Relaxed surfaces of CuBe7Zn4 (R-3m)

Miller indices refer to the conventional cell with roughly a = 4.4 Å, c = 21.9 Å. A slab's termination, or an adsorbate's site, needn't be the most stable one. Unless it was free, the lattice is the bulk crystal's, which may come from another functional.

A (10-14) slab (21 Be, 3 Cu and 12 Zn atoms), relaxed in RPBE:
36
Lattice="4.4621 0 0 0 9.0231 0 0 0 23.5896" pbc="T T F"
Be 1.05 3.388 7.24
Be 3.412 3.388 7.24
Zn 0 1.329 7.845
Zn 0 5.425 7.852
Cu 2.231 6.794 8.507
Be 2.231 0.074 8.601
Be 2.231 2.232 8.618
Be 2.231 4.528 8.612
Zn 0 7.953 8.987
Zn 0 3.392 9.603
Be 1.122 1.166 10.19
Be 3.34 1.166 10.19
Be 1.106 5.642 10.185
Be 3.356 5.642 10.185
Zn 2.231 7.924 10.91
Zn 2.231 3.362 11.086
Cu 0 0 11.795
Be 0 2.276 11.811
Be 0 4.512 11.795
Be 0 6.747 11.779
Zn 2.231 5.662 12.503
Zn 2.231 1.099 12.68
Be 1.106 3.381 13.405
Be 3.356 3.381 13.405
Be 1.122 7.857 13.4
Be 3.34 7.857 13.4
Zn 0 5.631 13.986
Zn 0 1.071 14.602
Be 2.231 4.495 14.978
Be 2.231 6.791 14.972
Be 2.231 8.949 14.988
Cu 2.231 2.229 15.083
Zn 0 3.598 15.737
Zn 0 7.694 15.745
Be 1.05 5.635 16.35
Be 3.412 5.635 16.35

A (10-14) slab with Cl added as an adsorbate (42 Be, 1 Cl, 6 Cu and 24 Zn atoms), relaxed in RPBE with the first 44 atoms held:
73
Lattice="8.9242 0 0 0 9.0231 0 0 0 23.5896" pbc="T T F"
Be 1.05 3.388 5.99
Be 3.412 3.388 5.99
Be 5.512 3.388 5.99
Be 7.874 3.388 5.99
Zn 0 1.329 6.595
Zn 4.462 1.329 6.595
Zn 0 5.425 6.602
Zn 4.462 5.425 6.602
Cu 2.231 6.794 7.257
Cu 6.693 6.794 7.257
Be 2.231 0.074 7.351
Be 6.693 0.074 7.351
Be 2.231 2.232 7.368
Be 6.693 2.232 7.368
Be 2.231 4.528 7.362
Be 6.693 4.528 7.362
Zn 0 7.953 7.737
Zn 4.462 7.953 7.737
Zn 0 3.392 8.353
Zn 4.462 3.392 8.353
Be 1.122 1.166 8.94
Be 3.34 1.166 8.94
Be 5.584 1.166 8.94
Be 7.802 1.166 8.94
Be 1.106 5.642 8.935
Be 3.356 5.642 8.935
Be 5.568 5.642 8.935
Be 7.818 5.642 8.935
Zn 2.231 7.924 9.66
Zn 6.693 7.924 9.66
Zn 2.231 3.362 9.836
Zn 6.693 3.362 9.836
Cu 0 0 10.545
Cu 4.462 0 10.545
Be 0 4.512 10.545
Be 4.462 4.512 10.545
Be 0 6.747 10.529
Be 4.462 6.747 10.529
Be 0 2.276 10.561
Be 4.462 2.276 10.561
Zn 2.231 5.662 11.253
Zn 6.693 5.662 11.253
Zn 2.231 1.099 11.43
Zn 6.693 1.099 11.43
Be 1.107 3.403 12.166
Be 3.355 3.403 12.166
Be 5.563 3.401 12.172
Be 7.823 3.401 12.172
Be 1.12 7.841 12.151
Be 3.342 7.841 12.151
Be 5.579 7.845 12.156
Be 7.807 7.845 12.156
Zn 4.475 5.631 12.727
Zn 8.911 5.631 12.727
Zn 0.002 1.073 13.313
Zn 4.46 1.073 13.313
Be 6.693 4.511 13.748
Be 2.231 6.767 13.739
Be 6.693 6.794 13.731
Be 6.693 8.96 13.728
Cu 2.231 2.243 13.848
Cu 6.693 2.23 13.833
Be 2.231 4.53 13.771
Be 2.231 8.929 13.758
Zn 0.022 3.623 14.507
Zn 4.44 3.623 14.507
Zn 0.019 7.687 14.485
Zn 4.443 7.687 14.485
Be 5.491 5.654 15.089
Be 7.895 5.654 15.089
Be 1.11 5.659 15.409
Be 3.352 5.659 15.409
Cl 2.231 5.696 17.114

A (10-14) slab with OH added as an adsorbate (42 Be, 6 Cu, 1 H, 1 O and 24 Zn atoms), relaxed in RPBE with the first 44 atoms held:
74
Lattice="8.9242 0 0 0 9.0231 0 0 0 23.5896" pbc="T T F"
Be 1.05 3.388 5.99
Be 3.412 3.388 5.99
Be 5.512 3.388 5.99
Be 7.874 3.388 5.99
Zn 0 1.329 6.595
Zn 4.462 1.329 6.595
Zn 0 5.425 6.602
Zn 4.462 5.425 6.602
Cu 2.231 6.794 7.257
Cu 6.693 6.794 7.257
Be 2.231 0.074 7.351
Be 6.693 0.074 7.351
Be 2.231 2.232 7.368
Be 6.693 2.232 7.368
Be 2.231 4.528 7.362
Be 6.693 4.528 7.362
Zn 0 7.953 7.737
Zn 4.462 7.953 7.737
Zn 0 3.392 8.353
Zn 4.462 3.392 8.353
Be 1.122 1.166 8.94
Be 3.34 1.166 8.94
Be 5.584 1.166 8.94
Be 7.802 1.166 8.94
Be 1.106 5.642 8.935
Be 3.356 5.642 8.935
Be 5.568 5.642 8.935
Be 7.818 5.642 8.935
Zn 2.231 7.924 9.66
Zn 6.693 7.924 9.66
Zn 2.231 3.362 9.836
Zn 6.693 3.362 9.836
Cu 0 0 10.545
Cu 4.462 0 10.545
Be 0 4.512 10.545
Be 4.462 4.512 10.545
Be 0 6.747 10.529
Be 4.462 6.747 10.529
Be 0 2.276 10.561
Be 4.462 2.276 10.561
Zn 2.231 5.662 11.253
Zn 6.693 5.662 11.253
Zn 2.231 1.099 11.43
Zn 6.693 1.099 11.43
Be 1.119 7.847 12.145
Be 3.343 7.847 12.145
Be 1.105 3.396 12.165
Be 3.357 3.395 12.165
Be 5.564 3.405 12.173
Be 7.822 3.405 12.173
Be 5.58 7.841 12.157
Be 7.806 7.841 12.157
Zn 4.471 5.63 12.729
Zn 8.915 5.63 12.729
Zn 0.005 1.072 13.3
Zn 4.457 1.072 13.3
Be 2.231 4.528 13.75
Be 2.231 6.752 13.693
Be 6.693 6.792 13.74
Be 6.693 8.96 13.724
Cu 6.693 2.223 13.826
Be 6.693 4.506 13.768
Be 2.231 8.914 13.765
Cu 2.231 2.241 13.854
Zn 0.023 3.626 14.513
Zn 4.439 3.626 14.513
Zn 0.026 7.685 14.485
Zn 4.436 7.685 14.485
Be 5.486 5.66 15.106
Be 7.9 5.66 15.106
Be 1.127 5.653 15.445
Be 3.335 5.653 15.445
O 2.231 5.653 16.617
H 2.231 6.323 17.313

A (10-14) slab (42 Be, 6 Cu and 24 Zn atoms), relaxed in RPBE with the first 44 atoms held:
72
Lattice="8.9242 0 0 0 9.0231 0 0 0 23.5896" pbc="T T F"
Be 1.05 3.388 5.99
Be 3.412 3.388 5.99
Be 5.512 3.388 5.99
Be 7.874 3.388 5.99
Zn 0 1.329 6.595
Zn 4.462 1.329 6.595
Zn 0 5.425 6.602
Zn 4.462 5.425 6.602
Cu 2.231 6.794 7.257
Cu 6.693 6.794 7.257
Be 2.231 0.074 7.351
Be 6.693 0.074 7.351
Be 2.231 2.232 7.368
Be 6.693 2.232 7.368
Be 2.231 4.528 7.362
Be 6.693 4.528 7.362
Zn 0 7.953 7.737
Zn 4.462 7.953 7.737
Zn 0 3.392 8.353
Zn 4.462 3.392 8.353
Be 1.122 1.166 8.94
Be 3.34 1.166 8.94
Be 5.584 1.166 8.94
Be 7.802 1.166 8.94
Be 1.106 5.642 8.935
Be 3.356 5.642 8.935
Be 5.568 5.642 8.935
Be 7.818 5.642 8.935
Zn 2.231 7.924 9.66
Zn 6.693 7.924 9.66
Zn 2.231 3.362 9.836
Zn 6.693 3.362 9.836
Cu 0 0 10.545
Cu 4.462 0 10.545
Be 0 4.512 10.545
Be 4.462 4.512 10.545
Be 0 6.747 10.529
Be 4.462 6.747 10.529
Be 0 2.276 10.561
Be 4.462 2.276 10.561
Zn 2.231 5.662 11.253
Zn 6.693 5.662 11.253
Zn 2.231 1.099 11.43
Zn 6.693 1.099 11.43
Be 1.124 7.851 12.145
Be 3.338 7.851 12.145
Be 5.586 7.851 12.145
Be 7.8 7.851 12.145
Be 1.108 3.382 12.159
Be 3.354 3.382 12.159
Be 5.57 3.382 12.159
Be 7.816 3.382 12.159
Zn 0 5.631 12.737
Zn 4.462 5.631 12.737
Zn 0 1.068 13.334
Zn 4.462 1.068 13.334
Be 2.231 4.493 13.741
Be 6.693 4.493 13.741
Be 2.231 6.791 13.714
Be 6.693 6.791 13.714
Be 2.231 8.949 13.732
Be 6.693 8.949 13.732
Cu 2.231 2.224 13.835
Cu 6.693 2.224 13.835
Zn 0 3.606 14.49
Zn 4.462 3.606 14.49
Zn 0 7.698 14.488
Zn 4.462 7.698 14.488
Be 1.05 5.65 15.097
Be 3.412 5.65 15.097
Be 5.512 5.65 15.097
Be 7.874 5.65 15.097
